Relaxed structures from a DFT study of the etch step (*O)2SiF2 + HF(g) → (*O)SiF3 + *OH (HF breaking the Si-O back bond, with a neighbouring group of the surface as the proton's relay; once the site has reacted with 1 HF) on α-cristobalite SiO2(101) with 4.9 single silanols per nm²

They can include metastable forms and reference structures, such as a clean host or a free molecule. Learned potentials proposed many of the starting structures, and made any amorphous part.

A slab (F3H17O63Si32), relaxed in r2SCAN+rVV10 with the first 40 atoms held:
115
Lattice="12.8567 0 0 -2.0524 12.6918 0 0 0 22.5" pbc="T T F"
H 7.08 2.814 6
H 3.353 5.987 6
H -0.375 9.16 6
H 8.755 12.333 6
H 1.73 0.184 6.474
H 10.859 3.357 6.474
H 7.132 6.53 6.474
H 3.405 9.703 6.474
O 5.86 1.102 7.332
O 2.133 4.275 7.332
O 11.262 7.448 7.332
O 7.535 10.621 7.332
Si 6.589 2.542 7.355
Si 2.862 5.715 7.355
Si -0.866 8.888 7.355
Si 8.264 12.061 7.355
Si 2.254 0.295 7.843
O 9.267 0.518 7.774
Si 11.383 3.467 7.843
O 5.539 3.691 7.774
Si 7.656 6.64 7.843
O 1.812 6.864 7.774
Si 3.929 9.813 7.843
O 10.941 10.037 7.774
O 0 2.816 7.898
O 9.129 5.989 7.898
O 5.402 9.162 7.898
O 1.675 12.335 7.898
Si 5.232 0.017 8.345
O 2.383 1.84 8.29
Si 1.505 3.19 8.345
O 11.512 5.013 8.29
Si 10.634 6.363 8.345
O 7.785 8.186 8.29
Si 6.907 9.536 8.345
O 4.058 11.358 8.29
O 7.806 2.577 8.414
O 4.078 5.75 8.414
O 0.351 8.923 8.414
O 9.481 12.096 8.414
Si 9.106 1.719 8.846
Si 10.775 11.235 8.846
O 10.409 2.671 8.867
Si 5.38 4.893 8.852
O 6.68 5.848 8.861
Si 1.65 8.065 8.856
O 2.951 9.024 8.859
O -0.775 12.191 8.865
O 1.51 3.849 9.816
O 10.66 7.042 9.807
O 6.964 10.16 9.822
O 5.257 0.607 9.858
O 8.914 1.115 10.341
O 5.218 4.297 10.345
O 10.528 10.655 10.326
O 1.473 7.493 10.354
H 5.388 11.977 10.832
O 9.14 5.478 11.227
Si 9.968 6.866 11.248
Si 4.618 0.513 11.344
O 0.104 2.247 11.334
Si 0.86 3.676 11.274
Si 6.257 10.011 11.27
O 5.474 8.604 11.369
O 5.205 11.235 11.42
O 1.82 11.797 11.526
O 3.561 1.734 11.561
O -0.165 4.877 11.591
O 8.981 8.097 11.572
Si 9.454 1.452 11.84
Si 11.085 10.864 11.829
Si 5.724 4.563 11.865
Si 1.964 7.733 11.885
O -0.303 10.223 11.931
O 9.634 3.041 12.048
O 10.893 0.771 12.101
O 7.188 3.929 12.123
O 3.423 7.088 12.116
O 5.831 6.134 12.175
O 2.074 9.295 12.247
O -1.633 12.441 12.173
Si 8.732 4.357 12.325
O 5.781 0.759 12.434
Si 12.448 1.113 12.357
O 2.045 3.736 12.375
O 11.128 6.853 12.378
Si 4.961 7.48 12.422
O 7.431 10.088 12.384
Si 1.179 10.626 12.456
Si 3.371 2.871 12.7
Si -0.398 6.011 12.732
Si 8.734 9.202 12.739
O 4.668 3.807 12.837
O 0.893 6.969 12.837
O 10.043 10.155 12.845
O 8.41 0.826 12.881
Si 6.95 0.634 13.519
O 8.992 4.931 13.821
O -0.101 1.722 13.854
O 5.102 7.993 13.944
O 1.028 11.072 13.988
H 9.909 4.932 14.128
O 8.372 8.481 14.149
O 3.087 2.173 14.168
O -0.773 5.314 14.158
H 2.152 1.955 14.3
H 5.98 8.226 14.267
F 4.861 11.954 14.272
H 8.843 7.679 14.394
H 1.664 11.64 14.45
H 12.43 1.204 14.595
F 6.764 1.786 14.572
H -0.14 4.709 14.552
H 3.97 1.087 14.862
F 4.454 0.329 15.202

A slab (F3H17O63Si32), relaxed in r2SCAN+rVV10 with the first 40 atoms held:
115
Lattice="12.8567 0 0 -2.0524 12.6918 0 0 0 22.5" pbc="T T F"
H 7.08 2.814 6
H 3.353 5.987 6
H -0.375 9.16 6
H 8.755 12.333 6
H 1.73 0.184 6.474
H 10.859 3.357 6.474
H 7.132 6.53 6.474
H 3.405 9.703 6.474
O 5.86 1.102 7.332
O 2.133 4.275 7.332
O 11.262 7.448 7.332
O 7.535 10.621 7.332
Si 6.589 2.542 7.355
Si 2.862 5.715 7.355
Si -0.866 8.888 7.355
Si 8.264 12.061 7.355
Si 2.254 0.295 7.843
O 9.267 0.518 7.774
Si 11.383 3.467 7.843
O 5.539 3.691 7.774
Si 7.656 6.64 7.843
O 1.812 6.864 7.774
Si 3.929 9.813 7.843
O 10.941 10.037 7.774
O 0 2.816 7.898
O 9.129 5.989 7.898
O 5.402 9.162 7.898
O 1.675 12.335 7.898
Si 5.232 0.017 8.345
O 2.383 1.84 8.29
Si 1.505 3.19 8.345
O 11.512 5.013 8.29
Si 10.634 6.363 8.345
O 7.785 8.186 8.29
Si 6.907 9.536 8.345
O 4.058 11.358 8.29
O 7.806 2.577 8.414
O 4.078 5.75 8.414
O 0.351 8.923 8.414
O 9.481 12.096 8.414
Si 1.649 8.063 8.849
Si 10.778 11.238 8.849
Si 9.108 1.72 8.851
O 10.408 2.674 8.865
Si 5.378 4.893 8.854
O 6.678 5.849 8.859
O 2.948 9.025 8.863
O -0.769 12.187 8.865
O 1.525 3.881 9.795
O 10.658 7.042 9.807
O 6.959 10.152 9.826
O 5.232 0.592 9.866
O 5.209 4.303 10.347
O 1.451 7.468 10.335
O 10.559 10.678 10.344
O 8.929 1.129 10.354
H 5.412 12.006 10.872
O 0.112 2.226 11.226
Si 0.849 3.667 11.236
O 9.087 5.511 11.22
Si 9.953 6.875 11.244
Si 6.24 10.011 11.269
Si 4.611 0.551 11.36
O 5.436 8.614 11.371
O 5.189 11.238 11.411
O -0.204 4.854 11.543
O 3.555 1.758 11.577
O 8.992 8.129 11.558
O 1.802 11.832 11.603
Si 9.459 1.493 11.856
Si 5.684 4.57 11.877
Si 1.931 7.675 11.866
Si 11.059 10.918 11.863
O -0.326 10.268 12.04
O 10.905 0.849 12.142
O 9.603 3.086 12.05
O 7.151 3.941 12.142
O 3.397 7.064 12.106
O 5.812 6.146 12.179
O 2.038 9.251 12.219
O -1.637 12.485 12.211
O 2.011 3.758 12.35
Si 8.69 4.392 12.326
O 5.79 0.779 12.43
Si 12.466 1.185 12.37
O 11.111 6.838 12.377
Si 4.93 7.481 12.417
O 7.407 10.082 12.389
Si 1.199 10.601 12.431
Si 3.315 2.88 12.741
Si -0.432 5.955 12.711
Si 8.722 9.21 12.74
O 4.615 3.836 12.842
O 0.854 6.934 12.823
O 8.408 0.855 12.885
O 10.012 10.19 12.856
Si 6.952 0.661 13.525
O -0.127 1.848 13.83
O 8.955 4.991 13.813
O 5.032 8.007 13.94
O 1.297 11.016 14.029
H 0.797 1.862 14.129
O 2.887 2.212 14.148
H 9.868 4.956 14.131
O -0.796 5.22 14.118
O 8.384 8.457 14.138
H -0.352 4.391 14.328
H 8.764 7.589 14.3
H 5.898 8.265 14.276
F 4.853 11.973 14.266
H 3.49 1.601 14.613
F 6.745 1.797 14.59
H 1.189 10.296 14.657
H 1.96 12.203 14.727
F 4.386 0.292 15.155

A slab (F3H17O63Si32), relaxed in r2SCAN+rVV10 with the first 40 atoms held:
115
Lattice="12.8567 0 0 -2.0524 12.6918 0 0 0 22.5" pbc="T T F"
H 7.08 2.814 6
H 3.353 5.987 6
H -0.375 9.16 6
H 8.755 12.333 6
H 1.73 0.184 6.474
H 10.859 3.357 6.474
H 7.132 6.53 6.474
H 3.405 9.703 6.474
O 5.86 1.102 7.332
O 2.133 4.275 7.332
O 11.262 7.448 7.332
O 7.535 10.621 7.332
Si 6.589 2.542 7.355
Si 2.862 5.715 7.355
Si -0.866 8.888 7.355
Si 8.264 12.061 7.355
Si 2.254 0.295 7.843
O 9.267 0.518 7.774
Si 11.383 3.467 7.843
O 5.539 3.691 7.774
Si 7.656 6.64 7.843
O 1.812 6.864 7.774
Si 3.929 9.813 7.843
O 10.941 10.037 7.774
O 0 2.816 7.898
O 9.129 5.989 7.898
O 5.402 9.162 7.898
O 1.675 12.335 7.898
Si 5.232 0.017 8.345
O 2.383 1.84 8.29
Si 1.505 3.19 8.345
O 11.512 5.013 8.29
Si 10.634 6.363 8.345
O 7.785 8.186 8.29
Si 6.907 9.536 8.345
O 4.058 11.358 8.29
O 7.806 2.577 8.414
O 4.078 5.75 8.414
O 0.351 8.923 8.414
O 9.481 12.096 8.414
Si 9.104 1.719 8.849
Si 10.777 11.237 8.849
O 10.408 2.67 8.868
Si 5.378 4.892 8.853
O 6.678 5.849 8.86
Si 1.65 8.064 8.853
O 2.952 9.022 8.863
O -0.775 12.19 8.862
O 1.549 3.884 9.8
O 10.651 7.044 9.808
O 6.944 10.159 9.827
O 5.265 0.594 9.856
O 5.21 4.298 10.344
O 10.542 10.669 10.338
O 8.911 1.125 10.357
O 1.457 7.492 10.351
H 5.39 11.997 10.906
O 0.183 2.206 11.217
O 9.11 5.491 11.223
Si 9.959 6.866 11.25
Si 4.517 0.446 11.288
Si 0.901 3.655 11.253
O 5.433 8.582 11.343
Si 6.22 9.986 11.261
O 1.62 11.749 11.281
O 5.169 11.218 11.433
O 3.542 1.723 11.497
O -0.157 4.832 11.579
O 8.988 8.11 11.584
Si 9.518 1.475 11.825
Si 5.693 4.539 11.874
Si 1.926 7.713 11.887
Si 11.052 10.882 11.859
O 10.972 0.829 12.033
O -0.371 10.171 12.049
O 9.622 3.061 12.057
O 7.17 3.937 12.132
O 3.388 7.088 12.138
O 5.787 6.115 12.199
O -1.587 12.447 12.197
Si 12.523 1.149 12.332
Si 8.707 4.372 12.326
O 2.03 9.284 12.256
O 2.053 3.71 12.386
O 11.123 6.82 12.374
Si 4.931 7.468 12.419
O 7.374 10.065 12.393
Si 1.149 10.633 12.355
O 5.554 0.516 12.528
H 4.095 12.45 12.625
Si 3.356 2.797 12.702
Si -0.413 5.954 12.723
Si 8.701 9.207 12.748
O 4.647 3.76 12.831
O 0.858 6.946 12.835
O 8.541 0.788 12.92
O 9.972 10.205 12.853
O -0.137 1.796 13.812
O 8.972 4.952 13.819
O 1.311 11.318 13.824
O 5.091 8.027 13.926
O 2.988 2.03 14.091
H 9.892 4.948 14.121
O -0.787 5.23 14.135
H 0.764 1.752 14.164
H 5.982 8.213 14.244
O 8.343 8.47 14.152
H 3.506 1.244 14.3
Si 8.52 0.093 14.354
H -0.331 4.412 14.356
H 8.794 7.648 14.369
F 5.314 11.723 14.403
H 1.484 10.737 14.568
F 7.821 12.072 14.69
F 8.242 1.15 15.475

A slab (F3H17O63Si32), relaxed in r2SCAN+rVV10 with the first 40 atoms held:
115
Lattice="12.8567 0 0 -2.0524 12.6918 0 0 0 22.5" pbc="T T F"
H 7.08 2.814 6
H 3.353 5.987 6
H -0.375 9.16 6
H 8.755 12.333 6
H 1.73 0.184 6.474
H 10.859 3.357 6.474
H 7.132 6.53 6.474
H 3.405 9.703 6.474
O 5.86 1.102 7.332
O 2.133 4.275 7.332
O 11.262 7.448 7.332
O 7.535 10.621 7.332
Si 6.589 2.542 7.355
Si 2.862 5.715 7.355
Si -0.866 8.888 7.355
Si 8.264 12.061 7.355
Si 2.254 0.295 7.843
O 9.267 0.518 7.774
Si 11.383 3.467 7.843
O 5.539 3.691 7.774
Si 7.656 6.64 7.843
O 1.812 6.864 7.774
Si 3.929 9.813 7.843
O 10.941 10.037 7.774
O 0 2.816 7.898
O 9.129 5.989 7.898
O 5.402 9.162 7.898
O 1.675 12.335 7.898
Si 5.232 0.017 8.345
O 2.383 1.84 8.29
Si 1.505 3.19 8.345
O 11.512 5.013 8.29
Si 10.634 6.363 8.345
O 7.785 8.186 8.29
Si 6.907 9.536 8.345
O 4.058 11.358 8.29
O 7.806 2.577 8.414
O 4.078 5.75 8.414
O 0.351 8.923 8.414
O 9.481 12.096 8.414
Si 9.105 1.719 8.848
Si 5.379 4.894 8.847
O 10.407 2.67 8.866
O 6.678 5.851 8.858
Si 1.65 8.063 8.853
O 2.951 9.021 8.86
Si 10.777 11.236 8.852
O -0.778 12.192 8.859
O 1.533 3.855 9.814
O 10.665 7.058 9.8
O 6.962 10.152 9.829
O 5.245 0.612 9.855
O 5.217 4.296 10.335
O 1.463 7.47 10.341
O 10.545 10.676 10.347
O 8.912 1.122 10.356
H 5.563 12.084 10.866
O 9.06 5.578 11.215
Si 9.959 6.919 11.237
O 1.533 11.762 11.193
Si 4.488 0.418 11.281
O 0.059 2.255 11.252
Si 0.863 3.66 11.263
O 5.353 8.673 11.344
Si 6.225 10.023 11.259
O 5.254 11.328 11.387
O 9.012 8.183 11.55
O 3.594 1.726 11.602
O -0.14 4.886 11.576
Si 9.456 1.553 11.833
Si 5.692 4.601 11.854
Si 1.915 7.749 11.875
Si 11.017 10.922 11.877
O 9.625 3.147 11.954
O 7.161 3.993 12.146
O 5.788 6.188 12.114
O -0.417 10.214 12.12
O 10.869 0.863 12.153
O 3.371 7.127 12.169
O 2.012 9.334 12.152
O -1.661 12.498 12.183
Si 8.703 4.434 12.301
Si 1.116 10.668 12.329
H 4.158 12.272 12.344
Si 12.439 1.185 12.374
O 2.016 3.665 12.396
O 11.106 6.848 12.373
Si 4.916 7.519 12.409
O 7.348 10.058 12.416
O 5.539 0.272 12.514
Si 3.373 2.856 12.747
Si -0.416 6.001 12.722
Si 8.695 9.229 12.75
O 4.632 3.866 12.823
O 0.84 7.008 12.836
O 8.354 1.02 12.889
O 9.928 10.264 12.874
O 8.999 4.952 13.81
O 1.273 11.291 13.816
O -0.173 1.814 13.853
O 5.128 8.034 13.923
H 2.125 11.691 14.019
H 9.927 4.96 14.091
O -0.796 5.27 14.129
O 8.354 8.45 14.133
H 0.703 1.693 14.239
O 3.081 2.194 14.202
H 6.029 8.197 14.227
Si 7.779 0.941 14.37
H -0.308 4.479 14.379
H 8.857 7.666 14.37
F 6.632 1.978 14.635
H 3.835 1.874 14.704
F 5.168 12.197 14.66
F 8.915 1.236 15.409

A slab (F3H17O63Si32), relaxed in r2SCAN+rVV10 with the first 40 atoms held:
115
Lattice="12.8567 0 0 -2.0524 12.6918 0 0 0 22.5" pbc="T T F"
H 7.08 2.814 6
H 3.353 5.987 6
H -0.375 9.16 6
H 8.755 12.333 6
H 1.73 0.184 6.474
H 10.859 3.357 6.474
H 7.132 6.53 6.474
H 3.405 9.703 6.474
O 5.86 1.102 7.332
O 2.133 4.275 7.332
O 11.262 7.448 7.332
O 7.535 10.621 7.332
Si 6.589 2.542 7.355
Si 2.862 5.715 7.355
Si -0.866 8.888 7.355
Si 8.264 12.061 7.355
Si 2.254 0.295 7.843
O 9.267 0.518 7.774
Si 11.383 3.467 7.843
O 5.539 3.691 7.774
Si 7.656 6.64 7.843
O 1.812 6.864 7.774
Si 3.929 9.813 7.843
O 10.941 10.037 7.774
O 0 2.816 7.898
O 9.129 5.989 7.898
O 5.402 9.162 7.898
O 1.675 12.335 7.898
Si 5.232 0.017 8.345
O 2.383 1.84 8.29
Si 1.505 3.19 8.345
O 11.512 5.013 8.29
Si 10.634 6.363 8.345
O 7.785 8.186 8.29
Si 6.907 9.536 8.345
O 4.058 11.358 8.29
O 7.806 2.577 8.414
O 4.078 5.75 8.414
O 0.351 8.923 8.414
O 9.481 12.096 8.414
Si 10.779 11.238 8.848
Si 9.104 1.718 8.85
O 10.407 2.673 8.864
Si 5.378 4.89 8.856
O 6.679 5.846 8.862
Si 1.65 8.064 8.85
O 2.954 9.023 8.872
O -0.774 12.192 8.863
O 5.244 0.632 9.837
O 1.551 3.872 9.805
O 10.647 7.024 9.818
O 6.905 10.161 9.83
O 5.201 4.297 10.349
O 1.456 7.484 10.345
O 10.57 10.659 10.339
O 8.925 1.136 10.353
O 0.189 2.178 11.22
O 5.614 8.338 11.249
O 1.756 11.645 11.246
Si 4.557 0.401 11.28
Si 0.915 3.622 11.26
O 9.169 5.417 11.251
Si 9.984 6.816 11.271
Si 6.226 9.84 11.258
O 3.481 1.574 11.576
O -0.132 4.802 11.607
O 8.996 8.043 11.621
H 4.143 10.473 11.569
O 5.015 10.887 11.572
Si 9.525 1.405 11.826
Si 5.708 4.428 11.885
Si 1.969 7.673 11.869
Si 11.084 10.863 11.86
O 10.987 0.766 12.021
O 9.641 2.98 12.146
O 7.199 3.84 12.074
O 3.435 7.04 12.065
O -0.324 10.173 12.053
O 2.11 9.25 12.234
O -1.56 12.426 12.213
H 6.464 0.003 12.337
Si 12.528 1.118 12.333
Si 8.721 4.299 12.341
O 5.791 5.97 12.341
O 2.082 3.663 12.379
O 11.165 6.801 12.379
Si 4.985 7.361 12.392
O 7.391 10.027 12.365
Si 1.203 10.591 12.351
O 5.639 0.489 12.477
Si 3.343 2.707 12.73
Si -0.375 5.936 12.742
O 4.683 3.6 12.819
O 0.908 6.921 12.833
Si 8.721 9.18 12.75
O 10.003 10.163 12.837
O 8.55 0.648 12.888
O -0.151 1.773 13.811
O 8.915 4.902 13.837
O 5.085 8.065 13.844
O 1.32 11.234 13.841
O 2.938 2.014 14.149
H 0.745 1.733 14.177
H 9.817 4.886 14.184
O -0.737 5.233 14.165
H 5.964 8.244 14.201
O 8.346 8.49 14.173
H 2.155 11.104 14.299
Si 8.6 0.023 14.357
H 3.407 1.21 14.392
H -0.289 4.411 14.387
H 8.82 7.698 14.441
F 5.374 11.689 14.528
F 7.902 11.985 14.648
F 8.417 1.143 15.437

A slab (F3H17O63Si32), relaxed in r2SCAN+rVV10 with the first 40 atoms held:
115
Lattice="12.8567 0 0 -2.0524 12.6918 0 0 0 22.5" pbc="T T F"
H 7.08 2.814 6
H 3.353 5.987 6
H -0.375 9.16 6
H 8.755 12.333 6
H 1.73 0.184 6.474
H 10.859 3.357 6.474
H 7.132 6.53 6.474
H 3.405 9.703 6.474
O 5.86 1.102 7.332
O 2.133 4.275 7.332
O 11.262 7.448 7.332
O 7.535 10.621 7.332
Si 6.589 2.542 7.355
Si 2.862 5.715 7.355
Si -0.866 8.888 7.355
Si 8.264 12.061 7.355
Si 2.254 0.295 7.843
O 9.267 0.518 7.774
Si 11.383 3.467 7.843
O 5.539 3.691 7.774
Si 7.656 6.64 7.843
O 1.812 6.864 7.774
Si 3.929 9.813 7.843
O 10.941 10.037 7.774
O 0 2.816 7.898
O 9.129 5.989 7.898
O 5.402 9.162 7.898
O 1.675 12.335 7.898
Si 5.232 0.017 8.345
O 2.383 1.84 8.29
Si 1.505 3.19 8.345
O 11.512 5.013 8.29
Si 10.634 6.363 8.345
O 7.785 8.186 8.29
Si 6.907 9.536 8.345
O 4.058 11.358 8.29
O 7.806 2.577 8.414
O 4.078 5.75 8.414
O 0.351 8.923 8.414
O 9.481 12.096 8.414
Si 9.106 1.719 8.849
O 10.407 2.672 8.866
Si 5.378 4.892 8.851
O 6.678 5.85 8.859
Si 1.649 8.063 8.853
O 2.951 9.021 8.861
Si 10.778 11.237 8.851
O -0.777 12.193 8.86
O 1.535 3.873 9.804
O 10.661 7.051 9.803
O 6.952 10.151 9.831
O 5.248 0.609 9.853
O 5.208 4.299 10.341
O 1.458 7.479 10.345
O 10.552 10.678 10.347
O 8.922 1.122 10.357
H 5.506 12.043 10.881
O 0.094 2.251 11.235
O 9.056 5.569 11.221
Si 9.953 6.911 11.24
O 1.574 11.746 11.225
Si 4.497 0.426 11.281
Si 0.867 3.672 11.252
O 5.383 8.63 11.348
Si 6.222 10.003 11.265
O 5.22 11.283 11.407
O 9.01 8.179 11.549
O 3.56 1.713 11.563
O -0.158 4.879 11.569
Si 9.475 1.543 11.833
Si 5.684 4.567 11.869
Si 1.915 7.733 11.881
Si 11.028 10.926 11.875
O 9.628 3.138 11.966
O 10.899 0.87 12.143
O 7.16 3.967 12.136
O -0.4 10.226 12.116
O 5.779 6.15 12.165
O 3.372 7.107 12.158
O 2.025 9.314 12.191
O -1.641 12.5 12.186
Si 8.696 4.422 12.304
Si 1.136 10.653 12.348
Si 12.467 1.194 12.367
O 2.029 3.705 12.377
O 11.103 6.845 12.376
Si 4.916 7.494 12.419
O 7.354 10.058 12.414
H 4.156 12.339 12.403
O 5.558 0.366 12.508
Si 3.347 2.83 12.723
Si -0.425 5.989 12.721
Si 8.701 9.229 12.748
O 4.631 3.804 12.829
O 0.839 6.99 12.836
O 8.395 0.978 12.894
O 9.939 10.262 12.868
O -0.135 1.836 13.838
O 8.984 4.944 13.813
O 1.294 11.274 13.842
O 5.098 8.036 13.929
O 2.975 2.123 14.142
H 9.91 4.953 14.098
O -0.803 5.254 14.126
O 8.368 8.454 14.135
H 0.773 1.787 14.171
H 5.994 8.195 14.248
H 2.17 11.239 14.234
Si 7.857 0.912 14.392
H -0.337 4.443 14.356
H 8.877 7.675 14.374
H 3.557 1.425 14.455
F 6.805 2.029 14.701
F 5.141 12.207 14.659
F 9.04 1.083 15.405

A slab (F3H17O63Si32), relaxed in r2SCAN+rVV10 with the first 40 atoms held:
115
Lattice="12.8567 0 0 -2.0524 12.6918 0 0 0 22.5" pbc="T T F"
H 7.08 2.814 6
H 3.353 5.987 6
H -0.375 9.16 6
H 8.755 12.333 6
H 1.73 0.184 6.474
H 10.859 3.357 6.474
H 7.132 6.53 6.474
H 3.405 9.703 6.474
O 5.86 1.102 7.332
O 2.133 4.275 7.332
O 11.262 7.448 7.332
O 7.535 10.621 7.332
Si 6.589 2.542 7.355
Si 2.862 5.715 7.355
Si -0.866 8.888 7.355
Si 8.264 12.061 7.355
Si 2.254 0.295 7.843
O 9.267 0.518 7.774
Si 11.383 3.467 7.843
O 5.539 3.691 7.774
Si 7.656 6.64 7.843
O 1.812 6.864 7.774
Si 3.929 9.813 7.843
O 10.941 10.037 7.774
O 0 2.816 7.898
O 9.129 5.989 7.898
O 5.402 9.162 7.898
O 1.675 12.335 7.898
Si 5.232 0.017 8.345
O 2.383 1.84 8.29
Si 1.505 3.19 8.345
O 11.512 5.013 8.29
Si 10.634 6.363 8.345
O 7.785 8.186 8.29
Si 6.907 9.536 8.345
O 4.058 11.358 8.29
O 7.806 2.577 8.414
O 4.078 5.75 8.414
O 0.351 8.923 8.414
O 9.481 12.096 8.414
Si 9.106 1.719 8.85
Si 10.776 11.237 8.85
O 10.407 2.672 8.866
Si 5.378 4.892 8.852
O 6.678 5.849 8.859
Si 1.649 8.064 8.853
O 2.952 9.021 8.862
O -0.776 12.19 8.862
O 1.542 3.871 9.806
O 10.668 7.051 9.802
O 6.941 10.154 9.831
O 5.255 0.6 9.853
O 5.207 4.299 10.343
O 10.532 10.674 10.341
O 8.928 1.131 10.361
O 1.455 7.494 10.352
H 5.459 12.034 10.965
O 0.134 2.216 11.228
O 9.077 5.534 11.2
Si 9.96 6.887 11.235
Si 4.513 0.436 11.286
Si 0.883 3.65 11.255
O 5.407 8.602 11.349
Si 6.222 9.991 11.27
O 1.598 11.75 11.267
O 5.19 11.24 11.446
O 3.557 1.72 11.524
O -0.159 4.842 11.574
O 9.003 8.141 11.553
Si 9.492 1.528 11.836
Si 5.686 4.551 11.872
Si 1.914 7.719 11.891
Si 11.03 10.895 11.864
O 9.637 3.12 12.014
O 10.923 0.856 12.121
O 7.166 3.954 12.127
O -0.393 10.186 12.057
O 5.779 6.13 12.186
O 3.375 7.098 12.152
O -1.628 12.463 12.2
Si 8.699 4.411 12.303
O 2.009 9.292 12.256
Si 12.49 1.167 12.361
O 2.038 3.695 12.386
O 11.109 6.82 12.372
Si 4.919 7.479 12.422
O 7.37 10.049 12.406
Si 1.13 10.643 12.352
O 5.57 0.442 12.512
H 4.088 12.348 12.533
Si 3.354 2.806 12.714
Si -0.424 5.957 12.722
Si 8.703 9.2 12.745
O 4.638 3.78 12.831
O 0.843 6.954 12.838
O 8.431 0.931 12.898
O 9.956 10.218 12.866
O -0.118 1.817 13.83
O 8.973 4.983 13.799
O 1.298 11.338 13.814
O 5.089 8.027 13.932
O 2.992 2.052 14.111
H 9.894 4.973 14.098
O -0.802 5.225 14.128
O 8.368 8.425 14.133
H 0.793 1.778 14.157
H 5.982 8.207 14.249
H 3.527 1.284 14.341
H -0.364 4.393 14.338
H 8.783 7.573 14.302
Si 7.923 0.893 14.407
H 1.415 10.763 14.573
F 6.933 2.06 14.731
F 5.156 12.218 14.686
F 9.135 1.017 15.395

A slab (F3H17O63Si32), relaxed in r2SCAN+rVV10 with the first 40 atoms held:
115
Lattice="12.8567 0 0 -2.0524 12.6918 0 0 0 22.5" pbc="T T F"
H 7.08 2.814 6
H 3.353 5.987 6
H -0.375 9.16 6
H 8.755 12.333 6
H 1.73 0.184 6.474
H 10.859 3.357 6.474
H 7.132 6.53 6.474
H 3.405 9.703 6.474
O 5.86 1.102 7.332
O 2.133 4.275 7.332
O 11.262 7.448 7.332
O 7.535 10.621 7.332
Si 6.589 2.542 7.355
Si 2.862 5.715 7.355
Si -0.866 8.888 7.355
Si 8.264 12.061 7.355
Si 2.254 0.294 7.843
O 9.266 0.518 7.774
Si 11.383 3.467 7.843
O 5.539 3.691 7.774
Si 7.656 6.64 7.843
O 1.812 6.864 7.774
Si 3.929 9.813 7.843
O 10.942 10.037 7.774
O 0 2.816 7.898
O 9.129 5.989 7.898
O 5.402 9.162 7.898
O 1.675 12.335 7.898
Si 5.232 0.017 8.345
O 2.383 1.84 8.29
Si 1.505 3.19 8.345
O 11.512 5.013 8.29
Si 10.634 6.363 8.345
O 7.785 8.186 8.29
Si 6.907 9.536 8.345
O 4.058 11.358 8.29
O 7.806 2.577 8.414
O 4.078 5.75 8.414
O 0.351 8.923 8.414
O 9.48 12.096 8.414
Si 10.776 11.237 8.849
Si 9.104 1.718 8.85
O 10.408 2.67 8.869
Si 5.378 4.892 8.854
O 6.678 5.849 8.86
Si 1.65 8.064 8.854
O 2.952 9.022 8.862
O -0.776 12.19 8.862
O 1.549 3.885 9.8
O 10.65 7.044 9.808
O 6.943 10.159 9.827
O 5.267 0.596 9.855
O 5.21 4.298 10.345
O 10.537 10.668 10.338
O 8.911 1.125 10.358
O 1.459 7.496 10.354
H 5.393 12 10.909
O 0.183 2.207 11.217
O 9.108 5.491 11.222
Si 9.958 6.866 11.249
Si 4.518 0.446 11.287
Si 0.901 3.656 11.252
O 5.432 8.583 11.343
Si 6.219 9.987 11.261
O 1.622 11.748 11.278
O 5.168 11.22 11.433
O 3.541 1.722 11.496
O -0.157 4.834 11.579
O 8.987 8.11 11.583
Si 9.516 1.476 11.826
Si 5.69 4.539 11.876
Si 1.925 7.717 11.891
Si 11.048 10.881 11.858
O 10.972 0.833 12.036
O -0.374 10.17 12.044
O 9.618 3.062 12.058
O 7.167 3.939 12.136
O 3.386 7.094 12.146
O 5.783 6.115 12.199
O -1.589 12.447 12.194
Si 12.524 1.15 12.332
Si 8.704 4.374 12.327
O 2.026 9.287 12.263
O 2.053 3.711 12.386
O 11.121 6.82 12.374
Si 4.931 7.471 12.422
O 7.374 10.066 12.392
Si 1.144 10.637 12.352
O 5.553 0.516 12.527
H 4.097 12.452 12.623
Si 3.354 2.796 12.701
Si -0.414 5.955 12.724
Si 8.7 9.206 12.748
O 4.645 3.759 12.832
O 0.856 6.948 12.837
O 8.54 0.785 12.92
O 9.971 10.203 12.854
O -0.131 1.795 13.812
O 8.973 4.957 13.819
O 1.297 11.332 13.818
O 5.099 8.031 13.928
O 2.984 2.023 14.087
H 9.893 4.952 14.12
O -0.791 5.231 14.135
O 8.339 8.466 14.15
H 0.774 1.76 14.157
H 5.993 8.22 14.239
H 3.487 1.224 14.283
Si 8.529 0.089 14.354
H -0.331 4.416 14.361
H 8.778 7.637 14.361
F 5.325 11.717 14.409
H 1.403 10.754 14.576
F 7.833 12.07 14.681
F 8.257 1.145 15.477
